Relaxed structures from a DFT study of Zr on Sc's site at the superlattice intrinsic stacking fault on (111) in Al3Sc (Pm-3m)

They can include metastable forms and reference structures, such as a clean host or a free molecule. Learned potentials proposed many of the starting structures, and made any amorphous part.

A guest at one site (Al90Sc29Zr), relaxed in r2SCAN:
120
Lattice="8.6692 -5.0052 0 0 10.0104 0 -2.8897 -1.6684 23.5511" pbc="T T T"
Sc 5.781 -3.332 1.212
Al 1.446 -0.83 1.211
Al 4.336 -0.829 1.21
Al 7.225 -0.829 1.212
Al 0.002 1.672 1.211
Sc 2.891 1.672 1.211
Al 5.782 1.673 1.211
Al 1.447 4.175 1.21
Al 4.337 4.175 1.211
Al 7.227 4.176 1.21
Sc 0.002 6.678 1.212
Al 2.892 6.677 1.212
Al 7.228 -4.167 3.573
Sc 2.892 -1.665 3.569
Al 5.781 -1.662 3.573
Al 1.445 0.838 3.57
Al 4.339 0.837 3.572
Al 7.226 0.839 3.571
Sc 0.001 3.342 3.569
Al 2.892 3.344 3.572
Sc 5.782 3.342 3.569
Al 1.449 5.842 3.573
Al 4.336 5.843 3.571
Al 0.002 8.348 3.573
Al 4.337 -2.498 5.932
Al 7.227 -2.497 5.931
Sc 0.002 0.005 5.946
Al 2.892 0.003 5.928
Sc 5.781 0.005 5.946
Al 1.446 2.508 5.928
Al 4.339 2.508 5.927
Al 7.226 2.508 5.933
Al 0.002 5.01 5.932
Sc 2.892 5.009 5.946
Al 5.782 5.009 5.933
Al 1.448 7.512 5.931
Sc 5.784 -3.33 8.293
Al 1.457 -0.834 8.286
Al 4.329 -0.834 8.288
Al 7.237 -0.833 8.288
Al 0.004 1.684 8.286
Sc 2.895 1.675 8.27
Al 5.785 1.684 8.286
Al 1.439 4.171 8.288
Al 4.348 4.172 8.286
Al 7.22 4.172 8.291
Sc 0.005 6.679 8.293
Al 2.894 6.688 8.288
Al 7.301 -4.21 10.63
Al 5.781 -1.578 10.63
Al 1.38 0.8 10.62
Al 4.405 0.799 10.619
Al 7.154 0.796 10.631
Al 2.892 3.42 10.619
Al 1.522 5.801 10.63
Al 4.264 5.802 10.631
Al 0.001 8.433 10.63
Sc 2.893 -1.662 10.655
Sc 0.005 3.341 10.655
Sc 5.781 3.341 10.656
Al 2.893 -3.41 12.981
Sc 5.782 -3.332 12.957
Al -1.376 -0.791 12.979
Al 1.37 -0.793 12.981
Al 4.414 -0.794 12.98
Al -0.005 1.588 12.981
Al 5.791 1.589 12.981
Zr 2.893 1.673 12.97
Al -1.509 4.215 12.981
Al 1.516 4.225 12.98
Al 4.269 4.226 12.981
Sc 0.002 6.678 12.957
Al 4.341 -4.16 15.321
Al -0.002 -1.671 15.324
Sc 2.89 -1.661 15.318
Al 5.784 -1.671 15.324
Al -1.451 0.838 15.324
Al 1.45 0.841 15.333
Al 4.333 0.84 15.336
Sc 0.004 3.338 15.318
Al 2.891 3.337 15.336
Sc 5.776 3.338 15.319
Al -1.435 5.844 15.321
Al 1.442 5.849 15.324
Al 5.783 -4.999 17.679
Al 1.447 -2.499 17.68
Al 4.338 -2.499 17.678
Sc 0.003 0.005 17.667
Al 2.893 0.01 17.68
Sc 5.782 0.005 17.667
Al -1.444 2.507 17.68
Al 1.452 2.505 17.68
Al 4.333 2.505 17.681
Al 0.002 5.011 17.678
Sc 2.893 5.01 17.667
Al -1.441 7.513 17.679
Al 2.893 -3.333 20.038
Sc 5.783 -3.331 20.041
Al -1.441 -0.829 20.04
Al 1.446 -0.827 20.039
Al 4.34 -0.828 20.041
Al 0.004 1.67 20.039
Sc 2.893 1.674 20.044
Al 5.783 1.67 20.039
Al -1.443 4.177 20.038
Al 1.45 4.177 20.041
Al 4.335 4.178 20.039
Sc 0.004 6.679 20.041
Al 4.337 -4.166 22.401
Al 0.003 -1.663 22.4
Sc 2.893 -1.662 22.4
Al 5.783 -1.663 22.4
Al -1.441 0.839 22.4
Al 1.448 0.839 22.402
Al 4.339 0.839 22.401
Sc 0.004 3.342 22.4
Al 2.893 3.343 22.401
Sc 5.783 3.342 22.399
Al -1.442 5.844 22.401
Al 1.449 5.844 22.4

A guest at one site (Al90Sc29Zr), relaxed in r2SCAN:
120
Lattice="8.6692 -5.0052 0 0 10.0104 0 -2.8897 -1.6684 23.5511" pbc="T T T"
Sc 5.781 -3.333 1.212
Al 1.448 -0.83 1.211
Al 4.337 -0.831 1.21
Al 7.226 -0.83 1.211
Al 0.002 1.674 1.211
Sc 2.891 1.673 1.212
Al 5.781 1.673 1.211
Al 1.446 4.176 1.21
Al 4.336 4.175 1.211
Al 7.226 4.175 1.21
Sc 0.001 6.678 1.212
Al 2.892 6.678 1.211
Al 7.228 -4.168 3.573
Sc 2.892 -1.664 3.57
Al 5.781 -1.663 3.573
Al 1.446 0.838 3.572
Al 4.338 0.838 3.573
Al 7.225 0.838 3.571
Sc 0.002 3.341 3.57
Al 2.892 3.343 3.573
Sc 5.781 3.341 3.568
Al 1.448 5.843 3.573
Al 4.336 5.843 3.571
Al 0.002 8.348 3.573
Al 4.336 -2.497 5.932
Al 7.228 -2.497 5.931
Sc 0.003 0.005 5.945
Al 2.892 0.003 5.933
Sc 5.782 0.004 5.944
Al 1.446 2.508 5.933
Al 4.339 2.508 5.93
Al 7.226 2.508 5.932
Al 0.002 5.009 5.932
Sc 2.891 5.01 5.944
Al 5.782 5.008 5.932
Al 1.449 7.513 5.931
Sc 5.784 -3.331 8.293
Al 1.457 -0.833 8.287
Al 4.329 -0.834 8.289
Al 7.237 -0.833 8.287
Al 0.004 1.683 8.287
Sc 2.894 1.674 8.293
Al 5.784 1.683 8.282
Al 1.44 4.171 8.289
Al 4.346 4.172 8.282
Al 7.22 4.172 8.284
Sc 0.005 6.68 8.293
Al 2.894 6.689 8.287
Al 7.297 -4.208 10.628
Al 5.782 -1.579 10.632
Al 1.376 0.798 10.633
Al 4.407 0.798 10.628
Al 7.157 0.799 10.63
Sc 5.782 3.342 10.633
Al 2.892 3.423 10.628
Al 1.52 5.802 10.632
Al 4.268 5.803 10.63
Al 0.002 8.428 10.628
Sc 2.893 -1.664 10.653
Sc 0.003 3.342 10.653
Al 2.893 -3.417 12.983
Sc 5.782 -3.331 12.962
Al -1.376 -0.791 12.973
Al 1.375 -0.786 12.983
Al 4.41 -0.788 12.981
Al 0.004 1.589 12.983
Al 5.783 1.596 12.974
Sc 2.891 1.672 12.962
Al -1.516 4.219 12.983
Al 1.52 4.218 12.981
Al 4.271 4.215 12.974
Sc 0.003 6.678 12.962
Al 4.34 -4.156 15.322
Al 0.009 -1.672 15.325
Sc 2.89 -1.665 15.319
Al 5.781 -1.673 15.325
Al -1.446 0.849 15.325
Al 1.454 0.843 15.322
Al 4.325 0.835 15.325
Sc 0.001 3.34 15.319
Al 2.883 3.333 15.325
Zr 5.78 3.34 15.334
Al -1.432 5.841 15.322
Al 1.439 5.848 15.325
Al 5.782 -4.995 17.686
Al 1.447 -2.502 17.678
Al 4.342 -2.496 17.677
Sc 0.001 0.004 17.666
Al 2.889 0.008 17.676
Sc 5.782 0.008 17.666
Al -1.446 2.509 17.678
Al 1.449 2.503 17.676
Al 4.333 2.505 17.687
Al 0.006 5.013 17.677
Sc 2.895 5.008 17.666
Al -1.437 7.51 17.686
Al 2.893 -3.334 20.037
Sc 5.783 -3.332 20.041
Al -1.443 -0.83 20.043
Al 1.447 -0.827 20.037
Al 4.339 -0.829 20.039
Al 0.004 1.671 20.037
Sc 2.894 1.674 20.04
Al 5.783 1.675 20.041
Al -1.443 4.177 20.037
Al 1.449 4.177 20.039
Al 4.339 4.176 20.041
Sc 0.003 6.679 20.041
Al 4.339 -4.166 22.402
Al 0.003 -1.664 22.401
Sc 2.893 -1.663 22.397
Al 5.783 -1.663 22.4
Al -1.442 0.84 22.401
Al 1.447 0.839 22.401
Al 4.338 0.84 22.4
Sc 0.003 3.342 22.397
Al 2.893 3.341 22.4
Sc 5.783 3.342 22.402
Al -1.441 5.845 22.402
Al 1.448 5.844 22.4

A guest at one site (Al90Sc29Zr), relaxed in r2SCAN:
120
Lattice="8.6692 -5.0052 0 0 10.0104 0 -2.8897 -1.6684 23.5511" pbc="T T T"
Sc 5.781 -3.333 1.21
Al 1.446 -0.829 1.211
Al 4.337 -0.829 1.209
Al 7.226 -0.829 1.211
Al 0.002 1.672 1.211
Sc 2.892 1.673 1.212
Al 5.782 1.672 1.211
Al 1.448 4.176 1.209
Al 4.336 4.176 1.211
Al 7.226 4.175 1.209
Sc 0.002 6.678 1.21
Al 2.892 6.678 1.211
Al 7.228 -4.168 3.574
Sc 2.891 -1.664 3.57
Al 5.782 -1.662 3.573
Al 1.446 0.838 3.572
Al 4.339 0.837 3.573
Al 7.226 0.838 3.571
Sc 0.002 3.341 3.57
Al 2.891 3.344 3.573
Sc 5.781 3.341 3.569
Al 1.449 5.843 3.573
Al 4.335 5.844 3.571
Al 0.002 8.348 3.574
Al 4.335 -2.497 5.934
Al 7.228 -2.497 5.933
Sc 0.002 0.004 5.946
Al 2.892 0.003 5.934
Sc 5.781 0.004 5.945
Al 1.445 2.508 5.934
Al 4.339 2.508 5.932
Al 7.225 2.508 5.934
Al 0.002 5.008 5.934
Sc 2.892 5.01 5.945
Al 5.782 5.008 5.934
Al 1.449 7.513 5.933
Sc 5.783 -3.331 8.293
Al 1.457 -0.833 8.288
Al 4.33 -0.834 8.29
Al 7.235 -0.833 8.287
Al 0.004 1.683 8.288
Sc 2.894 1.674 8.294
Al 5.783 1.682 8.288
Al 1.44 4.172 8.29
Al 4.345 4.172 8.288
Al 7.219 4.171 8.29
Sc 0.004 6.679 8.293
Al 2.893 6.688 8.287
Al 7.298 -4.208 10.63
Al 5.782 -1.582 10.631
Al 1.377 0.798 10.632
Al 4.408 0.797 10.631
Al 7.156 0.798 10.632
Al 2.891 3.424 10.631
Al 1.518 5.803 10.631
Al 4.267 5.803 10.632
Al 0.002 8.429 10.63
Sc 2.893 -1.664 10.655
Sc 0.003 3.342 10.655
Sc 5.781 3.341 10.655
Al 2.894 -3.415 12.982
Sc 5.783 -3.333 12.96
Al -1.372 -0.789 12.979
Al 1.377 -0.788 12.981
Al 4.409 -0.789 12.981
Al 0.003 1.591 12.981
Al 5.783 1.59 12.983
Sc 2.891 1.672 12.96
Al -1.513 4.218 12.982
Al 1.518 4.218 12.981
Al 4.265 4.218 12.983
Sc 0.002 6.68 12.96
Al 4.343 -4.158 15.323
Al 0.002 -1.683 15.318
Sc 2.888 -1.663 15.321
Al 5.776 -1.673 15.326
Al -1.459 0.848 15.318
Al 1.464 0.849 15.316
Al 4.33 0.847 15.326
Sc 0.001 3.338 15.321
Al 2.896 3.332 15.326
Sc 5.783 3.342 15.321
Al -1.432 5.845 15.323
Al 1.436 5.844 15.326
Al 5.772 -4.999 17.678
Al 1.452 -2.507 17.68
Al 4.339 -2.498 17.677
Zr 0.004 0.005 17.664
Al 2.903 0.007 17.678
Sc 5.783 0.005 17.665
Al -1.448 2.516 17.68
Al 1.455 2.516 17.678
Al 4.337 2.507 17.678
Al 0.003 5.012 17.677
Sc 2.893 5.01 17.665
Al -1.446 7.503 17.678
Al 2.897 -3.331 20.035
Sc 5.786 -3.333 20.039
Al -1.445 -0.831 20.044
Al 1.452 -0.831 20.041
Al 4.339 -0.832 20.036
Al 0.003 1.678 20.041
Sc 2.891 1.672 20.039
Al 5.78 1.674 20.034
Al -1.439 4.18 20.035
Al 1.446 4.179 20.036
Al 4.337 4.173 20.034
Sc 0.004 6.682 20.039
Al 4.338 -4.166 22.399
Al 0.003 -1.661 22.401
Sc 2.892 -1.662 22.397
Al 5.782 -1.663 22.398
Al -1.44 0.838 22.401
Al 1.447 0.839 22.402
Al 4.338 0.839 22.398
Sc 0.004 3.341 22.397
Al 2.893 3.342 22.398
Sc 5.784 3.343 22.397
Al -1.441 5.844 22.399
Al 1.448 5.844 22.398

A guest at one site (Al90Sc29Zr), relaxed in r2SCAN:
120
Lattice="8.6692 -5.0052 0 0 10.0104 0 -2.8897 -1.6684 23.5511" pbc="T T T"
Sc 5.781 -3.333 1.211
Al 1.446 -0.829 1.21
Al 4.337 -0.83 1.208
Al 7.225 -0.83 1.21
Al 0.002 1.672 1.21
Sc 2.891 1.673 1.21
Al 5.781 1.675 1.212
Al 1.447 4.176 1.208
Al 4.338 4.174 1.212
Al 7.225 4.174 1.211
Sc 0.001 6.678 1.211
Al 2.891 6.677 1.21
Al 7.227 -4.167 3.574
Sc 2.891 -1.664 3.568
Al 5.781 -1.662 3.573
Al 1.445 0.837 3.571
Al 4.337 0.838 3.573
Al 7.226 0.839 3.572
Sc 0.001 3.341 3.568
Al 2.892 3.342 3.573
Sc 5.781 3.341 3.57
Al 1.448 5.843 3.573
Al 4.336 5.844 3.572
Al 0.002 8.348 3.574
Al 4.336 -2.497 5.933
Al 7.228 -2.497 5.932
Sc 0.002 0.005 5.945
Al 2.892 0.002 5.933
Sc 5.782 0.004 5.945
Al 1.445 2.508 5.933
Al 4.338 2.508 5.932
Al 7.226 2.507 5.933
Al 0.002 5.008 5.933
Sc 2.892 5.01 5.945
Al 5.782 5.009 5.933
Al 1.449 7.513 5.932
Sc 5.784 -3.331 8.293
Al 1.456 -0.833 8.288
Al 4.33 -0.833 8.29
Al 7.235 -0.833 8.288
Al 0.004 1.682 8.288
Sc 2.894 1.674 8.292
Al 5.783 1.682 8.288
Al 1.441 4.172 8.29
Al 4.346 4.172 8.288
Al 7.22 4.172 8.29
Sc 0.005 6.679 8.293
Al 2.893 6.687 8.288
Al 7.297 -4.208 10.631
Al 5.781 -1.582 10.631
Al 1.377 0.798 10.631
Al 4.408 0.797 10.629
Al 7.157 0.798 10.632
Al 2.891 3.424 10.629
Al 1.518 5.802 10.631
Al 4.267 5.804 10.632
Al 0.002 8.428 10.631
Sc 2.893 -1.664 10.654
Sc 0.002 3.342 10.654
Sc 5.782 3.342 10.654
Al 2.894 -3.414 12.982
Sc 5.782 -3.332 12.96
Al -1.372 -0.789 12.98
Al 1.377 -0.787 12.981
Al 4.408 -0.789 12.98
Al 0.004 1.591 12.981
Al 5.783 1.591 12.981
Sc 2.892 1.673 12.957
Al -1.513 4.218 12.982
Al 1.518 4.216 12.98
Al 4.267 4.217 12.981
Sc 0.003 6.678 12.96
Al 4.344 -4.162 15.322
Al 0.001 -1.672 15.325
Sc 2.891 -1.663 15.32
Al 5.781 -1.672 15.325
Al -1.45 0.842 15.325
Al 1.457 0.844 15.32
Al 4.327 0.844 15.322
Sc 0.002 3.34 15.32
Al 2.891 3.33 15.322
Sc 5.779 3.34 15.32
Al -1.435 5.848 15.322
Al 1.44 5.847 15.325
Al 5.786 -5 17.68
Al 1.45 -2.5 17.681
Al 4.336 -2.501 17.68
Sc 0.006 0.007 17.667
Al 2.893 0 17.672
Sc 5.78 0.007 17.667
Al -1.443 2.511 17.681
Al 1.444 2.51 17.672
Al 4.342 2.51 17.674
Al 0 5.01 17.68
Sc 2.894 5.007 17.667
Al -1.44 7.516 17.68
Al 2.894 -3.334 20.037
Sc 5.783 -3.331 20.041
Al -1.441 -0.828 20.038
Al 1.442 -0.837 20.038
Al 4.344 -0.837 20.039
Al -0.007 1.672 20.038
Zr 2.894 1.674 20.041
Al 5.794 1.672 20.038
Al -1.443 4.178 20.037
Al 1.444 4.185 20.039
Al 4.342 4.186 20.038
Sc 0.004 6.679 20.041
Al 4.334 -4.164 22.398
Al 0 -1.66 22.397
Sc 2.893 -1.66 22.397
Al 5.786 -1.661 22.397
Al -1.441 0.835 22.397
Al 1.442 0.836 22.406
Al 4.344 0.835 22.405
Sc 0.006 3.341 22.397
Al 2.893 3.349 22.405
Sc 5.781 3.341 22.397
Al -1.442 5.84 22.398
Al 1.452 5.846 22.397

A guest at one site (Al90Sc29Zr), relaxed in r2SCAN:
120
Lattice="8.6692 -5.0052 0 0 10.0104 0 -2.8897 -1.6684 23.5511" pbc="T T T"
Sc 5.784 -3.334 1.21
Al 1.453 -0.833 1.216
Al 4.337 -0.834 1.208
Al 7.229 -0.828 1.209
Al 0.002 1.679 1.216
Sc 2.889 1.671 1.21
Al 5.778 1.674 1.209
Al 1.444 4.178 1.208
Al 4.336 4.171 1.209
Al 7.22 4.172 1.215
Sc 0.001 6.681 1.21
Al 2.895 6.68 1.209
Al 7.229 -4.169 3.575
Sc 2.891 -1.664 3.569
Al 5.781 -1.663 3.572
Al 1.445 0.837 3.573
Al 4.338 0.838 3.572
Al 7.226 0.838 3.571
Sc 0.002 3.34 3.569
Al 2.892 3.343 3.572
Sc 5.781 3.341 3.568
Al 1.448 5.842 3.572
Al 4.336 5.844 3.571
Al 0.001 8.35 3.575
Al 4.335 -2.497 5.933
Al 7.229 -2.497 5.932
Sc 0.002 0.005 5.946
Al 2.892 0.002 5.934
Sc 5.781 0.004 5.944
Al 1.445 2.509 5.934
Al 4.338 2.508 5.932
Al 7.224 2.509 5.934
Al 0.002 5.008 5.933
Sc 2.892 5.01 5.944
Al 5.782 5.007 5.934
Al 1.449 7.514 5.932
Sc 5.784 -3.331 8.293
Al 1.457 -0.833 8.287
Al 4.331 -0.834 8.29
Al 7.236 -0.833 8.287
Al 0.004 1.683 8.287
Sc 2.895 1.675 8.293
Al 5.783 1.682 8.288
Al 1.44 4.172 8.29
Al 4.345 4.172 8.288
Al 7.219 4.171 8.29
Sc 0.005 6.679 8.293
Al 2.894 6.687 8.287
Al 7.298 -4.208 10.63
Al 5.781 -1.581 10.63
Al 1.377 0.798 10.632
Al 4.408 0.797 10.63
Al 7.156 0.798 10.632
Al 2.891 3.424 10.63
Al 1.518 5.802 10.63
Al 4.266 5.803 10.632
Al 0.002 8.429 10.63
Sc 2.892 -1.664 10.654
Sc 0.003 3.341 10.654
Sc 5.782 3.342 10.653
Al 2.893 -3.414 12.981
Sc 5.782 -3.332 12.957
Al -1.372 -0.789 12.979
Al 1.377 -0.788 12.981
Al 4.408 -0.79 12.98
Al 0.004 1.591 12.981
Al 5.783 1.59 12.981
Sc 2.892 1.673 12.957
Al -1.513 4.217 12.981
Al 1.517 4.217 12.98
Al 4.266 4.218 12.981
Sc 0.002 6.679 12.957
Al 4.344 -4.162 15.321
Al 0.001 -1.672 15.323
Sc 2.891 -1.665 15.32
Al 5.781 -1.673 15.324
Al -1.45 0.842 15.323
Al 1.455 0.843 15.321
Al 4.329 0.842 15.323
Sc 0.001 3.341 15.32
Al 2.891 3.333 15.323
Sc 5.78 3.34 15.317
Al -1.436 5.848 15.321
Al 1.439 5.848 15.324
Al 5.783 -5.001 17.676
Al 1.446 -2.499 17.68
Al 4.34 -2.498 17.679
Sc 0.003 0.005 17.667
Al 2.892 0.008 17.679
Sc 5.783 0.006 17.667
Al -1.444 2.507 17.68
Al 1.45 2.506 17.679
Al 4.338 2.508 17.677
Al 0.004 5.012 17.679
Sc 2.894 5.01 17.667
Al -1.442 7.513 17.676
Al 2.89 -3.335 20.04
Sc 5.784 -3.334 20.042
Al -1.435 -0.825 20.034
Al 1.447 -0.823 20.04
Al 4.342 -0.831 20.042
Al 0.008 1.67 20.04
Sc 2.896 1.675 20.042
Al 5.783 1.665 20.032
Al -1.446 4.175 20.04
Al 1.449 4.181 20.042
Al 4.331 4.181 20.032
Sc 0.001 6.681 20.042
Al 4.333 -4.158 22.401
Al 0.014 -1.663 22.4
Sc 2.894 -1.663 22.399
Al 5.783 -1.663 22.399
Al -1.436 0.848 22.4
Al 1.448 0.839 22.4
Al 4.333 0.83 22.4
Sc 0.004 3.342 22.399
Al 2.882 3.342 22.4
Zr 5.783 3.342 22.399
Al -1.437 5.836 22.401
Al 1.449 5.844 22.399
